Relaxed structures from a DFT study of the hcp Ru(0001) / about 10 Å of melt-quenched TiN / hcp Ru(0001) junction

They can include metastable forms and reference structures, such as a clean host or a free molecule. Learned potentials proposed many of the starting structures, and made any amorphous part.

The stack (N35Ru120Ti35), relaxed in r2SCAN under constraints:
190
Lattice="9.3681 0 0 -4.6841 8.113 0 0 0 43" pbc="T T F"
Ru 3.123 0 6.5
Ru 7.807 0 6.5
Ru 0.781 1.352 6.5
Ru 5.465 1.352 6.5
Ru -1.561 2.704 6.5
Ru 3.123 2.704 6.5
Ru 0.781 4.057 6.5
Ru 5.465 4.057 6.5
Ru -1.561 5.409 6.5
Ru 3.123 5.409 6.5
Ru -3.903 6.761 6.5
Ru 0.781 6.761 6.5
Ru 0 0 8.631
Ru 4.684 0 8.631
Ru 2.342 1.352 8.631
Ru 7.026 1.352 8.631
Ru 0 2.704 8.631
Ru 4.684 2.704 8.631
Ru -2.342 4.057 8.631
Ru 2.342 4.057 8.631
Ru 0 5.409 8.631
Ru 4.684 5.409 8.631
Ru -2.342 6.761 8.631
Ru 2.342 6.761 8.631
Ru 5.445 1.352 10.745
Ru -1.546 2.712 10.748
Ru 3.126 8.106 10.739
Ru 0.785 1.349 10.767
Ru 3.11 2.708 10.761
Ru 0.788 4.065 10.775
Ru 5.447 4.066 10.76
Ru -1.563 5.428 10.753
Ru 3.124 5.4 10.769
Ru 0.771 6.766 10.763
Ru 5.462 6.756 10.768
Ru -1.568 8.111 10.767
Ru 7.006 1.358 12.795
Ru 4.634 2.7 12.84
Ru 7.015 4.066 12.828
Ru 0.022 0.002 12.903
Ru 4.673 -0.001 12.922
Ru 2.364 1.382 12.898
Ru 0.033 2.705 12.878
Ru 2.354 4.031 12.93
Ru 0.002 5.426 12.89
Ru 4.667 5.426 12.942
Ru 2.327 6.749 12.868
Ru -2.361 6.779 12.926
Ru 7.769 0.048 14.843
Ru 7.719 2.702 14.905
Ru 5.431 3.974 14.94
Ru -1.576 5.39 14.935
Ru 0.864 1.323 15.038
Ru 5.489 1.422 14.963
Ru 0.811 6.765 15.046
Ru 3.121 0.01 15.058
Ru 0.839 4.174 15.097
Ru 3.041 5.393 15.059
Ru -3.865 6.856 15.158
Ru 3.203 2.636 15.865
N -0.973 3.993 16.383
Ti 0.273 2.617 17.042
Ti 4.821 0.368 17.133
Ti 4.742 5.016 17.052
Ti 3.399 7.817 17.115
Ti 6.683 2.908 17.284
N 5.173 6.935 17.378
Ti -1.417 5.648 17.483
Ti 1.824 0.209 17.604
N 8.156 1.56 17.987
Ti 1.844 5.02 18.101
N 1.701 7.332 18.082
N 6.428 4.728 18.335
Ti 3.467 2.737 18.397
N -1.174 7.616 18.414
N 5.339 1.896 18.516
N 1.333 3.024 18.721
N 3.802 4.665 18.728
N -0.305 5.004 18.994
Ti 6.757 0.858 19.263
Ti 5.366 6.25 19.432
Ti 0.38 6.794 19.439
N 1.113 0.143 19.638
Ti 0.036 1.735 19.587
Ti -1.877 4.494 20.062
N 1.885 5.624 20.099
Ti 3.115 0.254 20.385
N 7.343 2.513 20.386
N 3.375 2.264 20.461
Ti 0.819 4.09 20.65
Ti 3.578 4.411 20.763
N -2.513 6.23 20.829
N 5.353 0.1 20.937
Ti 5.322 2.222 20.878
N 4.277 6.233 21.186
N 0.698 2.121 21.472
Ti 2.317 6.916 21.532
Ti -4.011 7.926 21.666
N 8.066 0.43 21.783
N -0.701 4.471 21.807
N 5.102 3.751 21.997
Ti -1.104 2.467 22.105
N 2.246 4.262 22.186
Ti 2.353 2.235 22.326
N 2.691 0.189 22.453
Ti -1.577 6.04 22.507
Ti 4.769 0.159 23.04
Ti 4.875 5.481 22.982
N 1.762 6.893 23.372
N -2.742 5.181 23.727
Ti 7.924 0.179 23.771
Ti 6.087 3.244 23.761
N 4.942 7.407 23.92
N 7.896 2.176 24.105
Ti 2.064 4.47 24.052
N 5.041 1.601 24.302
N -0.823 6.965 24.293
N 1.991 2.317 24.383
Ti 2.134 0.041 24.532
N 3.963 4.591 24.524
Ti 0.235 2.69 25.314
N 0.355 4.645 25.273
Ti 0.932 6.643 25.304
Ti -1.653 5.258 25.403
Ti 3.746 2.701 25.453
Ti 4.109 6.388 25.622
N 2.662 7.842 25.643
Ti 6.523 1.593 25.737
N 6.428 3.671 25.883
N -2.653 7.069 26.292
Ru 2.818 0.445 27.471
Ru 5.183 4.373 27.513
Ru 0.502 4.497 27.491
Ru 0.469 1.756 27.637
Ru 7.484 3.132 27.572
Ru 7.551 0.275 27.652
Ru 2.776 3.086 27.705
Ru 2.736 5.761 27.697
Ru -1.866 5.874 27.747
Ru 0.473 7.177 27.726
Ru 5.206 7.183 27.66
Ru 5.049 1.719 27.751
Ru -0.309 3.092 29.717
Ru 6.689 4.441 29.742
Ru 4.376 5.801 29.737
Ru 4.332 0.386 29.812
Ru 9.061 0.403 29.779
Ru 2.018 1.719 29.768
Ru 6.723 1.751 29.761
Ru 4.361 3.136 29.767
Ru 2.003 4.445 29.794
Ru -0.303 5.794 29.768
Ru 2.021 7.152 29.784
Ru -2.667 7.166 29.892
Ru 2.8 0.404 31.917
Ru 7.489 0.394 31.897
Ru 5.143 1.748 31.9
Ru 0.446 1.757 31.92
Ru 2.8 3.095 31.89
Ru 7.49 3.104 31.885
Ru 0.453 4.442 31.895
Ru 5.144 4.451 31.914
Ru -1.881 5.785 31.912
Ru 2.807 5.799 31.893
Ru 0.462 7.153 31.92
Ru 5.129 7.154 31.915
Ru 4.363 0.392 34.033
Ru 9.048 0.392 34.033
Ru 2.021 1.744 34.033
Ru 6.706 1.744 34.033
Ru -0.321 3.097 34.033
Ru 4.363 3.097 34.033
Ru 2.021 4.449 34.033
Ru 6.706 4.449 34.033
Ru -0.321 5.801 34.033
Ru 4.363 5.801 34.033
Ru -2.663 7.153 34.033
Ru 2.021 7.153 34.033
Ru 2.802 0.392 36.164
Ru 7.486 0.392 36.164
Ru 0.46 1.744 36.164
Ru 5.144 1.744 36.164
Ru 2.802 3.097 36.164
Ru 7.486 3.097 36.164
Ru 0.46 4.449 36.164
Ru 5.144 4.449 36.164
Ru -1.882 5.801 36.164
Ru 2.802 5.801 36.164
Ru 0.46 7.153 36.164
Ru 5.144 7.153 36.164

The stack (N35Ru120Ti35), relaxed in r2SCAN under constraints:
190
Lattice="9.3681 0 0 -4.6841 8.113 0 0 0 43" pbc="T T F"
Ru 3.123 0 6.5
Ru 7.807 0 6.5
Ru 0.781 1.352 6.5
Ru 5.465 1.352 6.5
Ru -1.561 2.704 6.5
Ru 3.123 2.704 6.5
Ru 0.781 4.057 6.5
Ru 5.465 4.057 6.5
Ru -1.561 5.409 6.5
Ru 3.123 5.409 6.5
Ru -3.903 6.761 6.5
Ru 0.781 6.761 6.5
Ru 0 0 8.631
Ru 4.684 0 8.631
Ru 2.342 1.352 8.631
Ru 7.026 1.352 8.631
Ru 0 2.704 8.631
Ru 4.684 2.704 8.631
Ru -2.342 4.057 8.631
Ru 2.342 4.057 8.631
Ru 0 5.409 8.631
Ru 4.684 5.409 8.631
Ru -2.342 6.761 8.631
Ru 2.342 6.761 8.631
Ru 5.47 1.348 10.748
Ru 5.461 4.064 10.747
Ru 3.115 -0.001 10.755
Ru 0.774 1.35 10.779
Ru -1.552 2.707 10.753
Ru 3.102 2.7 10.753
Ru 0.78 4.054 10.765
Ru -1.558 5.411 10.762
Ru 3.112 5.41 10.752
Ru 0.775 6.755 10.764
Ru 5.455 6.765 10.763
Ru 3.12 8.105 10.754
Ru 4.655 2.703 12.793
Ru 9.364 0.003 12.918
Ru 7.069 1.336 12.885
Ru 2.322 1.387 12.902
Ru 0.021 2.7 12.927
Ru 2.365 4.04 12.897
Ru 7.013 4.061 12.876
Ru 0.014 5.395 12.932
Ru 4.673 5.416 12.888
Ru -2.365 6.754 12.876
Ru 2.311 6.76 12.88
Ru 0.017 8.102 12.864
Ru 3.129 0.024 14.884
Ru 5.51 1.457 14.888
Ru 7.754 0.012 14.972
Ru -1.491 2.728 14.985
Ru 0.84 3.981 14.99
Ru 5.429 4.049 14.971
Ru -1.621 5.387 14.983
Ru 3.152 5.503 15.007
Ru 5.476 6.725 15.032
Ru 3.138 2.652 15.221
Ru 0.708 6.727 15.155
Ru 0.761 1.277 15.289
N 4.899 2.727 16.544
Ti 4.773 0.582 16.974
N 3.57 6.23 16.98
Ti -2.318 7.376 17.092
Ti 8.121 1.364 17.189
Ti 3.476 4.261 17.242
Ti -0.23 4.564 17.162
Ti 6.303 4.614 17.218
N -0.121 6.633 17.166
N 0.628 0.554 17.387
Ti 1.861 2.011 17.818
Ti 1.795 6.572 17.765
N -1.746 3.267 17.913
N 1.619 4.274 17.903
N 6.461 0.543 18.109
Ti 4.794 6.719 18.444
N 3.42 0.761 18.514
Ti 5.792 2.455 18.592
N 4.809 4.393 18.754
N -2.481 6.106 18.795
Ti -0.688 6.961 19.209
N 1.196 6.462 19.688
N 1.541 2.279 19.752
Ti -1.856 4.243 19.817
Ti 1.356 4.303 19.867
N 4.077 7.962 19.945
Ti 6.861 0.12 20.137
N 7.053 2.182 20.256
Ti 3.048 1.272 20.426
Ti -0.245 1.925 20.496
Ti 4.297 4.732 20.599
N 4.55 6.793 20.564
N -0.252 4.047 20.953
Ti -2.921 6.64 21.107
N -1.033 7.486 21.16
N 4.074 2.645 21.281
N 6.222 4.721 21.328
N 2.383 4.88 21.61
Ti 0.701 6.158 21.615
Ti 5.964 2.809 21.703
N 1.931 7.728 22.137
N -0.283 1.609 22.265
Ti 2.949 3.326 22.824
Ti -0.381 3.574 23.018
Ti 3.111 6.226 23.006
N -2.958 6.975 23.201
Ti 1.116 0.874 23.349
Ti 7.505 0.968 23.309
N -0.282 5.55 23.289
Ti -1.105 7.413 23.275
N 6.99 3.098 23.36
N 4.298 4.569 23.422
Ti 6.157 4.98 23.419
N 3.254 1.146 24.027
N 1.226 2.872 24.039
N 8.992 0.097 24.465
N 2.292 5.957 24.672
N 6.388 0.998 24.877
Ti 0.248 5.44 25.281
Ti 6.594 3.046 25.426
Ti 4.001 4.812 25.441
N -0.985 6.947 25.43
Ti -3.052 7.045 25.434
Ti 2.593 2.353 25.469
N -0.88 3.772 25.532
N 5.989 5.122 25.467
Ti 4.668 0.68 25.626
Ti -0.051 2 25.657
Ti 2.824 7.61 25.688
N 4.508 2.837 26.005
Ru -1.035 3.811 27.637
Ru 5.95 5.204 27.585
Ru -1.084 6.593 27.574
Ru 3.585 3.78 27.729
Ru 8.236 1.104 27.799
Ru 5.852 2.428 27.789
Ru 1.245 2.454 27.782
Ru 1.285 5.165 27.765
Ru 3.613 6.473 27.786
Ru 1.254 7.845 27.828
Ru -3.465 7.909 27.768
Ru 3.539 1.101 27.859
Ru 7.472 2.483 29.843
Ru 0.451 3.827 29.841
Ru -1.878 5.168 29.765
Ru 0.451 6.49 29.843
Ru 5.171 6.514 29.848
Ru -1.888 7.849 29.844
Ru 0.455 1.108 29.908
Ru 5.153 1.108 29.919
Ru 2.802 2.469 29.942
Ru 5.157 3.836 29.852
Ru 2.79 5.16 29.882
Ru 2.813 7.861 29.91
Ru 3.58 1.099 32.006
Ru 8.261 1.122 31.997
Ru 1.233 2.47 31.996
Ru 5.931 2.472 32.002
Ru -1.105 3.826 31.985
Ru 3.597 3.82 31.995
Ru 1.242 5.165 32.004
Ru 5.946 5.169 31.977
Ru -1.104 6.501 31.969
Ru 3.597 6.513 32
Ru -3.44 7.866 31.997
Ru 1.237 7.857 31.996
Ru 0.466 1.111 34.126
Ru 5.15 1.111 34.126
Ru 2.808 2.463 34.126
Ru 7.492 2.463 34.126
Ru 0.466 3.815 34.126
Ru 5.15 3.815 34.126
Ru -1.876 5.168 34.126
Ru 2.808 5.168 34.126
Ru 0.466 6.52 34.126
Ru 5.15 6.52 34.126
Ru -1.876 7.872 34.126
Ru 2.808 7.872 34.126
Ru 3.589 1.111 36.257
Ru 8.273 1.111 36.257
Ru 1.247 2.463 36.257
Ru 5.931 2.463 36.257
Ru -1.095 3.815 36.257
Ru 3.589 3.815 36.257
Ru 1.247 5.168 36.257
Ru 5.931 5.168 36.257
Ru -1.095 6.52 36.257
Ru 3.589 6.52 36.257
Ru -3.437 7.872 36.257
Ru 1.247 7.872 36.257

The stack (N35Ru120Ti35), relaxed in r2SCAN under constraints:
190
Lattice="9.3681 0 0 -4.6841 8.113 0 0 0 43" pbc="T T F"
Ru 3.123 0 6.5
Ru 7.807 0 6.5
Ru 0.781 1.352 6.5
Ru 5.465 1.352 6.5
Ru -1.561 2.704 6.5
Ru 3.123 2.704 6.5
Ru 0.781 4.057 6.5
Ru 5.465 4.057 6.5
Ru -1.561 5.409 6.5
Ru 3.123 5.409 6.5
Ru -3.903 6.761 6.5
Ru 0.781 6.761 6.5
Ru 0 0 8.631
Ru 4.684 0 8.631
Ru 2.342 1.352 8.631
Ru 7.026 1.352 8.631
Ru 0 2.704 8.631
Ru 4.684 2.704 8.631
Ru -2.342 4.057 8.631
Ru 2.342 4.057 8.631
Ru 0 5.409 8.631
Ru 4.684 5.409 8.631
Ru -2.342 6.761 8.631
Ru 2.342 6.761 8.631
Ru 7.802 0.018 10.743
Ru 5.454 1.375 10.748
Ru 0.765 6.75 10.742
Ru 5.451 6.758 10.736
Ru 3.111 0.007 10.752
Ru 0.777 1.368 10.767
Ru -1.558 2.72 10.776
Ru 3.128 2.718 10.779
Ru 0.777 4.047 10.756
Ru 5.469 4.047 10.786
Ru -1.558 5.397 10.768
Ru 3.123 5.378 10.757
Ru 4.677 0 12.822
Ru 9.356 0.007 12.843
Ru -2.379 6.764 12.826
Ru 2.334 6.751 12.764
Ru 2.36 1.371 12.912
Ru 7.009 1.381 12.889
Ru 0.004 5.402 12.919
Ru 4.682 5.397 12.901
Ru -0.001 2.693 12.982
Ru 4.676 2.732 12.983
Ru 2.325 4.027 12.963
Ru -2.327 4.066 12.971
Ru 0.84 6.818 14.917
Ru -1.562 8.099 14.896
Ru 3.079 8.082 14.885
Ru 0.816 1.277 14.983
Ru 5.425 1.312 14.96
Ru 3.113 5.423 14.954
Ru -1.539 5.559 15.005
Ru 5.419 6.787 14.953
Ru 7.782 2.59 15.135
Ru 0.766 4.09 15.084
Ru 5.518 4.139 15.105
Ru 3.166 2.732 15.239
N 2.434 6.689 16.441
Ti 0.403 2.369 17.227
Ti 5.605 2.5 17.237
Ti -1.542 4.341 17.169
N 0.658 4.278 17.156
Ti 3.175 0.681 17.294
N 7.766 2.21 17.27
Ti 3.832 4.798 17.294
N -1.345 6.364 17.286
Ti 3.691 8.072 17.294
N 3.392 2.766 17.448
N 5.789 4.52 17.413
Ti 0.654 6.227 17.466
Ti -3.248 6.586 17.508
N 1.1 0.476 17.621
N 0.082 8.006 18.616
Ti 1.978 3.796 18.934
N 7.766 0.077 19.203
N 5.74 2.502 19.222
Ti 7.704 2.068 19.313
N 0.293 2.634 19.296
N 3.768 4.793 19.441
N 0.755 5.569 19.404
Ti 5.758 4.395 19.541
Ti -1.181 6.562 19.501
Ti 1.286 0.918 19.669
Ti 4.157 1.467 19.701
N -3.223 6.556 19.688
Ti 4.155 6.699 19.977
Ti 1.459 7.421 20.06
N 2.6 2.39 20.573
Ti -0.096 4.133 20.663
N 5.317 0.686 21.144
N 7.527 3.17 21.09
Ti 3.146 4.194 21.386
N 2.686 6.365 21.37
N 0.35 0.377 21.483
N -0.858 6.102 21.544
Ti -2.809 7.04 21.7
Ti 5.778 2.416 21.903
Ti 1.782 1.702 22.347
N 0.913 3.65 22.389
Ti -0.869 1.703 22.481
Ti -1.935 4.604 22.643
Ti 1.21 5.737 22.595
Ti -0.342 8.067 22.627
Ti 4.106 6.787 22.794
N 5.843 5.638 22.911
N 2.43 0.069 23.366
N 4.541 1.883 23.448
N 3.023 5.028 23.533
N 6.986 2.861 23.628
N 8.037 0.309 23.771
N 0.999 7.278 23.854
Ti 4.505 3.881 24.21
N -1.077 5.231 24.249
Ti 6.271 1.103 24.438
Ti 1.516 3.684 24.492
Ti -2.79 6.57 24.687
Ti 3.291 1.261 24.933
Ti 2.755 6.625 24.951
Ti 0.139 0.817 25.108
N 4.719 6.85 25.122
Ti -1.657 3.661 25.267
Ti 0.013 6.351 25.319
N 3.128 3.146 25.536
N 0.146 2.843 25.793
N -1.436 7.564 25.844
N 5.755 4.245 25.944
N 5.417 1.331 26.145
Ru 4.059 4.185 27.15
Ru 6.477 0.034 27.25
Ru 1.827 2.787 27.17
Ru 4.163 6.908 27.229
Ru 1.846 0.019 27.267
Ru -0.597 1.489 27.313
Ru 6.384 2.764 27.296
Ru 1.756 5.539 27.296
Ru -0.484 4.177 27.422
Ru -2.868 5.46 27.369
Ru 4.065 1.421 27.557
Ru -0.624 6.84 27.596
Ru 8.023 0.105 29.395
Ru 0.988 1.453 29.443
Ru 3.362 5.508 29.4
Ru -3.678 6.859 29.435
Ru -1.373 2.799 29.504
Ru 3.321 2.854 29.47
Ru 1.04 4.137 29.494
Ru 5.659 4.142 29.482
Ru -1.366 5.467 29.542
Ru 1.054 6.86 29.472
Ru 3.297 0.115 29.597
Ru 5.713 1.44 29.553
Ru 1.745 0.09 31.604
Ru 6.484 0.089 31.626
Ru -0.561 1.439 31.612
Ru 4.119 1.463 31.636
Ru 1.787 2.794 31.595
Ru 6.458 2.805 31.623
Ru -0.55 4.141 31.617
Ru 4.115 4.164 31.618
Ru -2.925 5.498 31.629
Ru 1.794 5.506 31.597
Ru -0.556 6.847 31.629
Ru 4.114 6.861 31.594
Ru 3.34 0.094 33.738
Ru 8.024 0.094 33.738
Ru 0.998 1.446 33.738
Ru 5.682 1.446 33.738
Ru -1.344 2.799 33.738
Ru 3.34 2.799 33.738
Ru 0.998 4.151 33.738
Ru 5.682 4.151 33.738
Ru -1.344 5.503 33.738
Ru 3.34 5.503 33.738
Ru -3.686 6.855 33.738
Ru 0.998 6.855 33.738
Ru 1.779 0.094 35.869
Ru 6.463 0.094 35.869
Ru -0.563 1.446 35.869
Ru 4.121 1.446 35.869
Ru 1.779 2.799 35.869
Ru 6.463 2.799 35.869
Ru -0.563 4.151 35.869
Ru 4.121 4.151 35.869
Ru -2.905 5.503 35.869
Ru 1.779 5.503 35.869
Ru -0.563 6.855 35.869
Ru 4.121 6.855 35.869

One of the parted halves (N35Ru60Ti35), relaxed in r2SCAN with the first 24 atoms held:
130
Lattice="9.3681 0 0 -4.6841 8.113 0 0 0 43" pbc="T T F"
Ru 3.123 0 6.5
Ru 7.807 0 6.5
Ru 0.781 1.352 6.5
Ru 5.465 1.352 6.5
Ru -1.561 2.704 6.5
Ru 3.123 2.704 6.5
Ru 0.781 4.057 6.5
Ru 5.465 4.057 6.5
Ru -1.561 5.409 6.5
Ru 3.123 5.409 6.5
Ru -3.903 6.761 6.5
Ru 0.781 6.761 6.5
Ru 0 0 8.631
Ru 4.684 0 8.631
Ru 2.342 1.352 8.631
Ru 7.026 1.352 8.631
Ru 0 2.704 8.631
Ru 4.684 2.704 8.631
Ru -2.342 4.057 8.631
Ru 2.342 4.057 8.631
Ru 0 5.409 8.631
Ru 4.684 5.409 8.631
Ru -2.342 6.761 8.631
Ru 2.342 6.761 8.631
Ru 5.451 1.357 10.75
Ru 3.113 2.703 10.749
Ru 3.12 0.001 10.759
Ru 0.782 1.345 10.777
Ru -1.554 2.701 10.752
Ru 0.788 4.059 10.775
Ru 5.449 4.063 10.772
Ru -1.57 5.418 10.755
Ru 3.129 5.406 10.767
Ru 0.781 6.761 10.768
Ru 5.458 6.765 10.768
Ru 3.126 8.104 10.755
Ru 7.011 1.334 12.835
Ru 7.007 4.041 12.841
Ru 4.695 0 12.879
Ru 9.356 0.005 12.928
Ru 2.349 1.367 12.927
Ru 0.016 2.708 12.869
Ru 4.653 2.707 12.855
Ru 2.359 4.065 12.923
Ru -0.024 5.42 12.863
Ru 4.693 5.422 12.923
Ru 2.349 6.736 12.883
Ru -2.366 6.784 12.897
Ru 3.154 0.001 14.996
Ru 7.715 0.002 14.991
Ru 0.812 1.352 15.03
Ru 5.499 1.41 14.971
Ru 7.795 2.591 14.966
Ru 3.105 2.729 15.01
Ru 5.443 3.98 15.049
Ru 0.892 4.154 15.041
Ru -1.676 5.44 14.957
Ru 0.796 6.749 15.041
Ru 3.134 5.41 15.087
Ru -3.848 6.883 15.105
N -0.863 4.011 16.162
Ti 5.407 0.195 17.193
Ti 5.175 5.209 17.186
Ti 8.581 0.121 17.281
Ti 2.259 0.354 17.342
Ti 0.511 3.011 17.253
Ti 6.949 2.996 17.303
Ti -0.903 5.716 17.274
N -3.865 7.129 17.493
Ti 2.233 5.541 17.608
N 2.128 2.187 18.155
N -0.83 7.647 18.214
N 5.682 1.839 18.319
N -2.517 4.768 18.317
N 2.256 7.478 18.288
N 0.46 4.815 18.401
N -0.826 2.033 18.469
N 3.854 4.644 18.535
Ti 3.924 2.702 18.638
Ti 7.042 1.088 19.529
Ti -3.099 6.314 19.589
Ti 0.599 6.597 19.554
Ti 0.935 1.9 19.717
Ti -1.189 4.104 19.768
N 1.44 0.11 19.962
N -1.301 6.236 20.303
N 2.036 5.579 20.375
Ti 3.421 0.167 20.586
N 3.778 2.548 20.603
Ti 3.806 4.702 20.639
N 6.986 2.737 20.715
N 5.484 0.079 21.015
N 5.5 5.788 21.34
Ti 5.47 2.081 21.634
Ti 1.157 4.181 21.643
N 8.206 0.34 21.735
N 1.067 2.183 21.758
Ti 2.306 6.981 21.753
N -0.686 4.326 21.87
Ti -3.82 8.112 21.924
Ti -0.939 2.339 22.089
Ti -1.833 5.832 22.207
N 2.773 0.015 22.548
N 3.027 4.786 22.479
Ti 2.926 2.4 22.669
Ti -0.013 7.878 23.072
Ti 4.899 5.247 23.235
N 4.873 2.993 23.349
N 1.788 7.045 23.665
Ti 8.054 0.24 23.882
N 5.041 7.384 23.885
N -2.502 5.096 23.988
Ti 6.676 3.182 24.148
Ti 2.212 5.077 24.225
N -0.979 2.187 24.299
Ti 2.279 0.257 24.61
N 2.336 2.295 24.742
N -0.534 7.799 25.026
Ti 4.2 3.014 25.192
N 3.966 4.952 25.175
Ti 0.505 3.139 25.322
Ti -1.406 5.956 25.331
N 0.591 5.205 25.463
Ti 1.203 7.113 25.495
Ti 4.719 6.707 25.683
N 5.984 2.581 25.853
N 3.061 7.889 25.984
N -2.838 6.985 26.111
Ti 7.697 1.695 26.258
N -0.137 2.498 26.845

One of the parted halves (Ru60), relaxed in r2SCAN with the first 24 atoms held:
60
Lattice="9.3681 0 0 -4.6841 8.113 0 0 0 43" pbc="T T F"
Ru 4.363 0.392 34.033
Ru 9.048 0.392 34.033
Ru 2.021 1.744 34.033
Ru 6.706 1.744 34.033
Ru -0.321 3.097 34.033
Ru 4.363 3.097 34.033
Ru 2.021 4.449 34.033
Ru 6.706 4.449 34.033
Ru -0.321 5.801 34.033
Ru 4.363 5.801 34.033
Ru -2.663 7.153 34.033
Ru 2.021 7.153 34.033
Ru 2.802 0.392 36.164
Ru 7.486 0.392 36.164
Ru 0.46 1.744 36.164
Ru 5.144 1.744 36.164
Ru 2.802 3.097 36.164
Ru 7.486 3.097 36.164
Ru 0.46 4.449 36.164
Ru 5.144 4.449 36.164
Ru -1.882 5.801 36.164
Ru 2.802 5.801 36.164
Ru 0.46 7.153 36.164
Ru 5.144 7.153 36.164
Ru 2.803 0.396 27.704
Ru 7.487 0.393 27.705
Ru 0.461 1.745 27.705
Ru 5.144 1.747 27.704
Ru 2.803 3.097 27.705
Ru 7.486 3.099 27.704
Ru 5.145 4.449 27.705
Ru 0.46 4.451 27.704
Ru -1.881 5.801 27.705
Ru 2.802 5.804 27.704
Ru 0.461 7.154 27.705
Ru 5.143 7.155 27.704
Ru 4.365 0.394 29.755
Ru 9.049 0.393 29.755
Ru 2.023 1.746 29.755
Ru 6.707 1.746 29.755
Ru -0.319 3.098 29.755
Ru 4.365 3.098 29.755
Ru 2.023 4.45 29.755
Ru 6.707 4.45 29.755
Ru -0.319 5.802 29.755
Ru 4.365 5.802 29.755
Ru -2.661 7.155 29.755
Ru 2.023 7.154 29.755
Ru 2.799 0.393 31.902
Ru 7.483 0.393 31.902
Ru 0.457 1.745 31.902
Ru 5.141 1.745 31.902
Ru 2.799 3.097 31.902
Ru 7.483 3.097 31.902
Ru 0.457 4.45 31.902
Ru 5.141 4.449 31.902
Ru -1.885 5.802 31.902
Ru 2.799 5.802 31.902
Ru 0.457 7.154 31.902
Ru 5.141 7.154 31.902

One of the parted halves (N35Ru60Ti35), relaxed in r2SCAN with the first 24 atoms held:
130
Lattice="9.3681 0 0 -4.6841 8.113 0 0 0 43" pbc="T T F"
Ru 0.466 1.111 34.126
Ru 5.15 1.111 34.126
Ru 2.808 2.463 34.126
Ru 7.492 2.463 34.126
Ru 0.466 3.815 34.126
Ru 5.15 3.815 34.126
Ru -1.876 5.168 34.126
Ru 2.808 5.168 34.126
Ru 0.466 6.52 34.126
Ru 5.15 6.52 34.126
Ru -1.876 7.872 34.126
Ru 2.808 7.872 34.126
Ru 3.589 1.111 36.257
Ru 8.273 1.111 36.257
Ru 1.247 2.463 36.257
Ru 5.931 2.463 36.257
Ru -1.095 3.815 36.257
Ru 3.589 3.815 36.257
Ru 1.247 5.168 36.257
Ru 5.931 5.168 36.257
Ru -1.095 6.52 36.257
Ru 3.589 6.52 36.257
Ru -3.437 7.872 36.257
Ru 1.247 7.872 36.257
N 4.548 2.899 16.787
Ti 4.455 0.923 16.868
N -0.386 6.77 16.936
N 3.17 6.204 17.035
Ti -2.478 7.407 17.1
Ti 3.164 4.342 17.226
Ti -0.384 4.716 17.151
Ti 5.949 4.279 17.322
N 0.482 0.361 17.499
N -1.735 3.401 17.498
N 1.32 3.843 17.529
Ti 1.484 6.886 17.681
N 6.101 0.714 17.934
Ti 1.606 1.848 17.996
Ti 7.887 1.485 18.193
Ti 4.527 6.769 18.389
N 3.277 0.785 18.466
N -2.809 5.958 18.473
Ti 4.942 2.381 18.921
N 4.089 4.453 18.875
Ti -0.956 6.869 19.081
N 1.042 6.429 19.495
Ti -1.95 4.221 19.618
Ti 1.13 4.2 19.677
N 1.343 2.141 19.829
N 6.932 2.187 19.913
N 3.691 8.035 19.923
Ti 6.468 0.076 20.273
N 4.486 6.971 20.411
Ti 2.952 1.162 20.473
Ti -0.404 1.954 20.684
Ti 4.031 4.824 20.758
N -0.431 3.919 21.002
N 4.07 2.641 21.061
Ti -3.049 6.679 21.128
N -1.151 7.424 21.095
N 6.074 4.767 21.201
Ti 0.227 5.873 21.309
N 2.145 4.738 21.39
Ti 5.939 2.811 21.501
N 1.643 7.524 22.16
N -0.541 1.399 22.506
Ti 2.967 3.056 22.818
Ti 7.053 0.977 23.084
Ti -0.452 3.527 23.149
Ti 2.145 5.871 23.094
N -2.912 6.898 23.21
Ti -1.026 7.435 23.204
N 6.769 3.156 23.292
N 3.954 4.705 23.28
Ti 5.856 4.966 23.306
N 0.109 5.515 23.315
Ti 1.033 0.798 23.369
N 3.391 1.165 23.923
N 1.261 2.748 24.016
N 6.533 1.018 24.93
N 0.172 0.167 24.984
N 2.305 6.02 25.024
Ti 6.58 3.085 25.339
Ti 0.241 5.436 25.343
N -0.901 3.776 25.391
Ti 3.859 4.814 25.39
N 5.863 5.098 25.361
Ti -2.951 6.942 25.386
N -0.924 6.963 25.387
Ti 2.715 2.301 25.462
Ti 4.782 0.62 25.671
Ti 0.056 2.083 25.707
Ti 3.055 7.755 25.692
N 4.566 2.801 26.017
Ru 5.94 5.223 27.524
Ru -1.079 3.81 27.595
Ru -1.084 6.591 27.587
Ru 3.59 3.786 27.718
Ru 3.543 1.102 27.84
Ru 5.868 2.445 27.779
Ru 1.261 2.459 27.767
Ru 1.281 5.159 27.775
Ru 3.588 6.485 27.829
Ru -3.459 7.898 27.777
Ru 1.29 7.85 27.838
Ru 8.232 1.119 27.855
Ru -1.885 5.172 29.747
Ru 0.445 3.835 29.837
Ru 0.449 6.493 29.844
Ru 5.168 6.509 29.836
Ru -1.89 7.852 29.831
Ru 0.463 1.111 29.91
Ru 5.154 1.113 29.908
Ru 2.805 2.472 29.942
Ru 7.47 2.493 29.861
Ru 5.158 3.833 29.857
Ru 2.797 5.153 29.903
Ru 2.812 7.865 29.93
Ru 3.581 1.097 32.002
Ru 8.263 1.124 32.005
Ru 1.234 2.474 31.993
Ru 5.929 2.47 32.003
Ru -1.104 3.83 31.986
Ru 3.598 3.817 32
Ru 1.241 5.164 32.005
Ru 5.947 5.173 31.973
Ru -1.107 6.503 31.97
Ru 3.599 6.513 32.007
Ru -3.438 7.863 31.998
Ru 1.233 7.86 31.999
